Relaxed structures: Os(0001) on TiN(110) (rock salt structure)

The metal film is strained to fit the substrate, and the learned potential PET-MAD placed it. DFT then relaxed the substrate's upper half and the film's two nearest planes, with the rest of the film rigid.

The interface (30 N, 40 Os and 30 Ti atoms), relaxed in r2SCAN+rVV10:
100
Lattice="2.9876 4.2251 0 -8.9629 8.4503 0 0 0 27.0774" pbc="T T F"
N -4.482 4.226 5.5
N -1.494 4.226 5.5
N 1.494 4.226 5.5
N -7.469 8.451 5.5
N -4.482 8.451 5.5
Ti -1.494 2.112 5.639
Ti 1.494 2.112 5.639
Ti -4.482 6.337 5.639
Ti -1.494 6.337 5.639
Ti -4.482 10.562 5.639
N 0 2.112 6.949
Ti -2.989 4.225 6.859
Ti -0.001 4.225 6.859
Ti 2.987 4.225 6.859
N -5.975 6.338 6.949
N -2.988 6.338 6.949
N 0 6.338 6.949
Ti -5.976 8.45 6.859
Ti -2.988 8.45 6.859
N -5.975 10.563 6.949
Ti -1.494 2.113 8.447
Ti 1.494 2.113 8.447
N -4.481 4.225 8.447
N -1.494 4.225 8.447
N 1.494 4.225 8.447
Ti -4.482 6.338 8.447
Ti -1.494 6.338 8.447
N -7.469 8.45 8.447
N -4.481 8.45 8.447
Ti -4.481 10.563 8.447
N -5.973 6.349 9.938
N -2.987 6.337 9.929
N -0.002 6.328 9.943
Ti 0.002 0.002 9.963
N -0.001 2.108 9.961
Ti -2.99 4.22 9.958
Ti 0.001 4.21 9.957
Ti -5.973 8.468 9.958
Ti -2.985 8.454 9.96
N -5.978 10.571 9.958
N -1.525 4.205 11.435
N 1.471 4.213 11.447
Ti -4.459 6.348 11.444
N -7.446 8.472 11.445
N -4.455 8.475 11.436
N -1.498 8.451 11.431
Ti -1.518 2.1 11.487
Ti 1.49 2.117 11.524
Ti -1.515 6.336 11.453
Ti -4.46 10.582 11.472
Ti -5.975 12.671 12.84
N -0.047 2.069 12.938
Ti -3.022 4.221 12.894
Ti -0.063 4.236 12.859
N -2.99 6.333 12.85
N -0.069 6.279 12.866
N -5.909 6.386 12.854
Ti -5.925 8.446 12.864
Ti -2.966 8.477 12.906
N -5.913 10.624 12.896
Os -2.983 6.29 14.945
Os -0.59 1.352 15.005
Os -0.267 5.966 14.979
Os -5.698 6.602 14.959
Os -5.388 11.206 14.98
Os 0.946 3.341 15.079
Os -1.746 3.807 15.118
Os -1.504 8.398 15.125
Os -4.285 8.761 15.124
Os -6.945 9.174 15.121
Os 0.812 1.783 17.229
Os -1.871 2.204 17.197
Os 2.331 3.883 17.161
Os -0.338 4.304 17.202
Os -3.048 4.727 17.215
Os -1.566 6.824 17.183
Os -4.252 7.219 17.179
Os -6.946 7.639 17.163
Os -2.774 9.359 17.221
Os -5.475 9.778 17.23
Os -0.595 1.194 19.342
Os 0.899 3.306 19.342
Os -1.79 3.729 19.342
Os -0.296 5.841 19.342
Os -2.985 6.264 19.342
Os -5.674 6.686 19.342
Os -1.491 8.376 19.342
Os -4.18 8.799 19.342
Os -6.869 9.221 19.342
Os -5.375 11.334 19.342
Os 0.799 1.757 21.497
Os -1.89 2.179 21.497
Os 2.293 3.87 21.497
Os -0.396 4.292 21.497
Os -3.085 4.714 21.497
Os -1.591 6.827 21.497
Os -4.28 7.25 21.497
Os -6.969 7.672 21.497
Os -2.786 9.362 21.497
Os -5.475 9.785 21.497

The substrate's slab alone (30 N and 30 Ti atoms), relaxed in r2SCAN+rVV10:
60
Lattice="2.9876 4.2251 0 -8.9629 8.4503 0 0 0 27.0774" pbc="T T F"
N -4.482 4.226 5.5
N -1.494 4.226 5.5
N 1.494 4.226 5.5
N -7.469 8.451 5.5
N -4.482 8.451 5.5
Ti -1.494 2.112 5.639
Ti 1.494 2.112 5.639
Ti -4.482 6.337 5.639
Ti -1.494 6.337 5.639
Ti -4.482 10.562 5.639
N 0 2.112 6.949
Ti -2.989 4.225 6.859
Ti -0.001 4.225 6.859
Ti 2.987 4.225 6.859
N -5.975 6.338 6.949
N -2.988 6.338 6.949
N 0 6.338 6.949
Ti -5.976 8.45 6.859
Ti -2.988 8.45 6.859
N -5.975 10.563 6.949
Ti -1.494 2.113 8.447
Ti 1.494 2.113 8.447
N -4.481 4.225 8.447
N -1.494 4.225 8.447
N 1.494 4.225 8.447
Ti -4.482 6.338 8.447
Ti -1.494 6.338 8.447
N -7.469 8.45 8.447
N -4.481 8.45 8.447
Ti -4.481 10.563 8.447
N 0 2.112 9.945
N -5.975 6.337 9.945
N -2.988 6.338 9.945
N 0 6.338 9.945
N -5.975 10.563 9.945
Ti 0 0 9.971
Ti -2.987 4.225 9.971
Ti 0 4.225 9.971
Ti -5.975 8.45 9.971
Ti -2.987 8.45 9.971
Ti -1.494 2.112 11.543
Ti 1.494 2.112 11.543
N -1.494 4.225 11.459
N 1.494 4.225 11.459
Ti -4.482 6.337 11.543
Ti -1.494 6.337 11.543
N -7.469 8.45 11.459
N -4.482 8.45 11.459
N -1.494 8.45 11.459
Ti -4.482 10.562 11.543
Ti -2.988 4.224 12.769
Ti 0 4.224 12.769
Ti 2.987 4.224 12.769
Ti -5.976 8.45 12.769
Ti -2.988 8.45 12.769
N 0 2.112 12.9
N -5.975 6.337 12.9
N -2.988 6.337 12.9
N 0 6.337 12.9
N -5.975 10.563 12.9

The strained film alone (40 Os atoms), relaxed in r2SCAN+rVV10:
40
Lattice="2.9876 4.2251 0 -8.9629 8.4503 0 0 0 27.0774" pbc="T T F"
Os -1.508 1.688 15.082
Os -0.014 3.801 15.082
Os -2.703 4.223 15.082
Os -1.209 6.336 15.082
Os -3.898 6.758 15.082
Os -6.587 7.181 15.082
Os -2.405 8.871 15.082
Os -5.093 9.293 15.082
Os -7.782 9.716 15.082
Os -6.288 11.829 15.082
Os -0.077 2.242 17.185
Os -2.766 2.664 17.185
Os 1.416 4.354 17.185
Os -1.272 4.777 17.185
Os -3.961 5.199 17.185
Os -2.468 7.312 17.185
Os -5.156 7.734 17.185
Os -7.845 8.157 17.185
Os -3.663 9.847 17.185
Os -6.351 10.269 17.185
Os -1.507 1.683 19.344
Os -0.013 3.796 19.344
Os -2.702 4.218 19.344
Os -1.208 6.331 19.344
Os -3.897 6.753 19.344
Os -6.586 7.176 19.344
Os -2.403 8.866 19.344
Os -5.092 9.288 19.344
Os -7.781 9.711 19.344
Os -6.287 11.823 19.344
Os -0.112 2.246 21.5
Os -2.801 2.669 21.5
Os 1.381 4.359 21.5
Os -1.307 4.781 21.5
Os -3.996 5.204 21.5
Os -2.503 7.317 21.5
Os -5.191 7.739 21.5
Os -7.88 8.162 21.5
Os -3.698 9.852 21.5
Os -6.386 10.274 21.5
